Relaxed point defects in CuBS2 (Pna21)

Each is one defect in a periodic cell, named by the atoms that it adds and removes. Nearby atoms may have rearranged, and its site needn't be the most stable one. Unless it was free, the lattice is the bulk crystal's, which may come from another functional.

Cu in place of one S atom (B16Cu17S31, charge -3), loosely relaxed in r2SCAN:
64
Lattice="-5.7524 -6.9656 5.6357 5.7524 -6.9656 5.6357 -5.7524 6.9656 5.6357" pbc="T T T"
S 0.672 -2.484 2.261
S -2.198 -1.037 2.269
B -0.313 -0.874 2.789
S -3.255 -2.768 4.805
S -0.267 -0.685 4.759
S -3.482 -5.922 5.127
S 2.262 -5.943 5.059
S -0.625 -4.478 5.072
S -3.432 1.014 5.081
B -5.333 0.875 5.514
B 3.254 -4.388 5.603
B -2.506 -4.317 5.642
B -2.45 2.578 5.627
B -5.346 -6.084 5.667
B 0.388 -6.082 5.665
Cu 0.502 -2.591 5.659
Cu -2.325 -0.929 5.702
Cu -5.189 4.38 5.669
Cu -5.737 -2.611 6.162
B -6.593 -1.298 7.433
S -5.602 0.462 7.387
S -5.457 -6.233 7.617
S 0.382 -6.209 7.593
S -2.582 -4.166 7.586
S 3.165 -4.176 7.556
S -2.558 2.73 7.593
S 0.692 -9.413 7.822
S -2.213 -7.991 7.864
S 0.559 -2.478 7.906
S -2.106 -1.019 7.94
B -3.199 -9.582 8.406
B -0.275 -7.797 8.352
Cu -6.357 -3.465 8.436
Cu -4.891 -1.696 8.398
B -0.278 -0.831 8.407
Cu -3.563 0.785 8.442
B 2.537 -9.574 8.459
Cu -3.36 -6.078 8.501
Cu 2.458 -6.087 8.487
Cu -0.55 -4.38 8.488
B -3.097 -2.532 8.483
Cu -6.148 2.436 8.465
S -0.147 -7.647 10.212
S -3.173 -9.767 10.383
S -8.89 -2.811 10.397
S -3.125 -2.817 10.412
S -0.257 -0.679 10.409
S -5.994 -0.594 10.417
S -6.348 -4.492 10.639
S -3.417 -5.965 10.742
S -0.581 -4.493 10.704
S -0.592 -11.458 10.751
B -5.313 -6.052 11.214
Cu -5.239 -2.557 11.184
Cu -2.116 -8.071 11.322
B -2.427 -4.358 11.288
Cu -8.039 -0.901 11.262
Cu -2.34 -0.894 11.304
S -5.45 -6.183 13.182
S -2.481 -4.182 13.251
S -2.615 -7.951 13.598
B -3.367 -9.569 14.041
Cu -3.461 -5.934 14.181
Cu -6.217 -4.292 14.158

Cu in place of one S atom (B16Cu17S31, charge +2, atomic moments summing to 0.7 μB), relaxed in r2SCAN:
64
Lattice="-5.7524 -6.9656 5.6357 5.7524 -6.9656 5.6357 -5.7524 6.9656 5.6357" pbc="T T T"
S 0.679 -2.453 2.238
S -2.206 -1.021 2.255
B -0.328 -0.886 2.797
S -3.158 -2.783 4.759
S -0.317 -0.7 4.765
S -3.499 -5.937 5.069
S 2.246 -5.939 5.075
S -0.617 -4.505 5.076
S -3.521 1.038 5.088
Cu -5.269 -2.626 5.5
B -5.372 -6.101 5.62
B 0.377 -6.078 5.616
B -2.487 -4.367 5.598
B 3.229 -4.351 5.614
B -5.407 0.92 5.569
B -2.509 2.618 5.626
Cu 0.506 -2.584 5.661
Cu -2.409 -0.876 5.679
Cu -5.252 4.372 5.659
S -5.371 -6.289 7.581
S 0.342 -6.262 7.573
S -2.566 -4.224 7.565
S 3.17 -4.14 7.572
S -5.468 0.724 7.569
S -2.536 2.767 7.592
Cu -4.611 -1.514 7.744
S 0.67 -9.415 7.864
S -2.209 -8.01 7.902
S 0.636 -2.428 7.891
S -2.177 -1.054 7.896
B -3.212 -9.586 8.442
B 2.546 -9.56 8.417
B -0.34 -7.845 8.416
Cu -3.319 -6.108 8.491
Cu 2.412 -6.076 8.486
Cu -6.51 -4.713 8.549
Cu -0.488 -4.372 8.453
B -2.981 -2.661 8.465
B -0.265 -0.83 8.451
B -6.376 -0.639 8.511
Cu -3.38 0.854 8.476
Cu -6.208 2.674 8.498
S -3.182 -9.748 10.395
S -0.321 -7.645 10.402
S -8.94 -2.772 10.408
S -3.182 -2.776 10.359
S -6.116 -0.673 10.382
S -0.3 -0.694 10.394
S -3.512 -5.934 10.71
S -6.384 -4.504 10.707
S -0.647 -4.482 10.69
S -0.625 -11.475 10.767
B -5.377 -6.088 11.244
B -2.519 -4.356 11.245
Cu -5.269 -2.589 11.234
Cu -2.391 -7.838 11.276
Cu -8.151 -0.882 11.335
Cu -2.374 -0.888 11.294
S -5.431 -6.232 13.217
S -2.527 -4.184 13.203
S -2.322 -7.964 13.501
B -3.264 -9.557 14.093
Cu -3.402 -6.032 14.116
Cu -6.214 -4.325 14.165

Cu in place of one S atom (B16Cu17S31, charge -2, atomic moments summing to 0.6 μB), loosely relaxed in r2SCAN:
64
Lattice="-5.7524 -6.9656 5.6357 5.7524 -6.9656 5.6357 -5.7524 6.9656 5.6357" pbc="T T T"
S 0.66 -2.449 2.256
S -2.198 -1.015 2.266
B -0.33 -0.85 2.804
S -3.234 -2.769 4.797
S -0.272 -0.665 4.763
S -3.485 -5.918 5.11
S 2.263 -5.934 5.058
S -0.617 -4.504 5.074
S -3.429 1.029 5.068
B -5.323 0.912 5.525
B -5.345 -6.059 5.637
B 3.243 -4.37 5.595
B -2.495 -4.32 5.636
Cu 0.493 -2.595 5.649
B -2.468 2.618 5.594
B 0.392 -6.113 5.656
Cu -2.33 -0.92 5.701
Cu -5.213 4.409 5.663
Cu -5.826 -2.615 6.295
B -6.549 -1.101 7.447
S -5.549 0.56 7.405
S -5.423 -6.216 7.602
S 0.388 -6.228 7.59
S -2.535 -4.186 7.585
S 3.18 -4.15 7.553
S -2.572 2.755 7.572
S 0.688 -9.41 7.853
S -2.197 -7.994 7.865
S 0.582 -2.464 7.895
S -2.16 -1.05 7.937
B -3.208 -9.566 8.4
B -0.287 -7.812 8.381
Cu -6.179 -4.153 8.399
Cu -5.021 -1.939 8.413
B -0.317 -0.834 8.404
Cu -3.493 0.799 8.443
B 2.546 -9.563 8.47
Cu -3.331 -6.084 8.493
Cu 2.453 -6.06 8.48
Cu -0.5 -4.375 8.475
B -3.143 -2.595 8.483
Cu -6.173 2.503 8.472
S -0.167 -7.653 10.276
S -3.178 -9.75 10.372
S -8.911 -2.779 10.38
S -3.117 -2.819 10.424
S -0.275 -0.653 10.397
S -5.993 -0.635 10.394
S -0.607 -11.43 10.747
S -3.425 -5.95 10.728
S -6.331 -4.47 10.665
S -0.582 -4.479 10.693
B -5.319 -6.045 11.231
Cu -5.208 -2.545 11.238
Cu -2.181 -7.945 11.301
B -2.424 -4.348 11.293
Cu -8.037 -0.891 11.26
Cu -2.342 -0.885 11.304
S -5.483 -6.185 13.186
S -2.494 -4.175 13.251
S -2.569 -7.905 13.558
B -3.328 -9.558 14.023
Cu -3.482 -5.93 14.169
Cu -6.237 -4.285 14.153

B in place of one S atom (B17Cu16S31, charge -3), loosely relaxed in r2SCAN:
64
Lattice="-5.7524 -6.9656 5.6357 5.7524 -6.9656 5.6357 -5.7524 6.9656 5.6357" pbc="T T T"
S -2.239 -1.053 2.237
S 0.643 -2.504 2.27
B -0.363 -0.904 2.788
S -3.263 -2.763 4.823
S -0.33 -0.68 4.76
S -3.515 -5.943 5.078
S 2.229 -5.907 5.117
S -0.672 -4.469 5.138
S -3.502 1.047 5.058
B -5.381 -6.078 5.614
B 3.286 -4.378 5.622
B -5.382 0.942 5.591
B -2.501 2.611 5.607
B -2.555 -4.35 5.661
Cu 0.493 -2.57 5.674
Cu -2.373 -0.869 5.734
Cu -5.23 4.42 5.655
B 0.329 -6.065 5.768
Cu -5.359 -2.395 5.948
S -5.449 0.571 7.473
S -5.455 -6.297 7.583
S -2.585 -4.24 7.6
S 3.301 -4.179 7.597
S -2.583 2.746 7.585
S 0.334 -6.169 7.698
B -6.09 -1.234 7.714
S 0.639 -9.39 7.924
S -2.226 -8.018 7.889
S 0.677 -2.405 7.896
S -2.079 -0.957 7.919
B -5.105 -2.412 7.982
B -3.222 -9.601 8.428
B -0.329 -0.727 8.379
B 2.494 -9.575 8.487
B -0.35 -7.785 8.453
Cu -3.368 -6.158 8.463
Cu 2.454 -6.074 8.474
Cu -5.932 -4.226 8.453
Cu -0.53 -4.227 8.522
B -3.918 -3.258 8.532
Cu -3.395 0.809 8.491
Cu -6.242 2.437 8.527
S -3.287 -2.88 10.342
S -3.19 -9.772 10.396
S -0.331 -7.606 10.363
S -8.914 -2.764 10.385
S -0.309 -0.652 10.387
S -6.022 -0.561 10.51
S -0.607 -11.436 10.715
S -3.519 -5.935 10.696
S -6.391 -4.481 10.719
S -0.658 -4.449 10.734
Cu -2.441 -7.843 11.231
B -5.384 -6.046 11.247
Cu -2.425 -0.937 11.215
B -2.563 -4.342 11.278
Cu -5.274 -2.492 11.343
Cu -8.063 -0.881 11.295
S -5.294 -6.164 13.206
S -2.53 -4.163 13.248
S -2.247 -8.026 13.452
B -3.207 -9.568 14.018
Cu -3.233 -6.097 14.141
Cu -6.262 -4.344 14.113

B in place of one Cu atom (B17Cu15S32, charge +2), loosely relaxed in r2SCAN:
64
Lattice="-5.7524 -6.9656 5.6357 5.7524 -6.9656 5.6357 -5.7524 6.9656 5.6357" pbc="T T T"
S -2.229 -1.028 2.244
S 0.631 -2.45 2.284
B -0.354 -0.861 2.803
S -3.174 -2.784 4.696
S -0.324 -0.612 4.771
S -3.529 -5.952 5.079
S 2.231 -5.953 5.083
S -0.649 -4.613 5.078
S -3.47 1.077 5.09
B -5.411 -6.096 5.612
B -2.535 -4.383 5.589
B 3.228 -4.352 5.62
Cu -5.251 -2.62 5.567
Cu 0.463 -2.598 5.643
B -5.379 0.883 5.6
B 0.401 -6.142 5.693
Cu -2.381 -0.886 5.664
B -2.536 2.718 5.651
Cu -5.293 4.367 5.694
S -5.454 -6.253 7.579
S 0.332 -6.244 7.613
S -2.576 -4.163 7.578
S 3.187 -4.187 7.588
S -5.436 0.652 7.584
S -2.571 2.811 7.594
S 0.637 -9.447 7.663
S -5.129 -2.501 7.815
S -2.266 -7.961 7.887
S 0.626 -2.454 7.876
S -7.983 -1.036 7.914
S -2.266 -1.015 7.906
B 2.59 -9.6 8.366
B -0.419 -7.795 8.369
B -3.299 -2.576 8.357
B -6.116 -0.974 8.373
B -0.373 -0.886 8.423
B -3.249 -9.549 8.45
Cu 2.408 -6.085 8.51
Cu -3.395 -6.045 8.489
Cu -6.251 -4.356 8.506
Cu -0.524 -4.34 8.487
Cu -3.39 0.904 8.488
Cu -6.201 2.567 8.501
S -0.28 -7.674 10.333
S -3.205 -9.735 10.411
S -8.991 -2.743 10.401
S -0.331 -0.714 10.39
S -3.355 -2.771 10.5
S -5.994 -0.923 10.489
S -0.65 -11.481 10.689
S -3.468 -5.961 10.725
S -0.664 -4.485 10.71
S -6.27 -4.306 10.743
Cu -2.313 -7.879 11.313
B -5.294 -6.062 11.281
B -2.52 -4.398 11.313
B -5.173 -2.609 11.259
Cu -8.13 -0.873 11.293
Cu -2.379 -0.894 11.284
S -5.438 -6.253 13.221
S -2.524 -4.232 13.238
B -3.258 -9.579 14.062
Cu -3.382 -6.106 14.135
Cu -6.251 -4.352 14.104
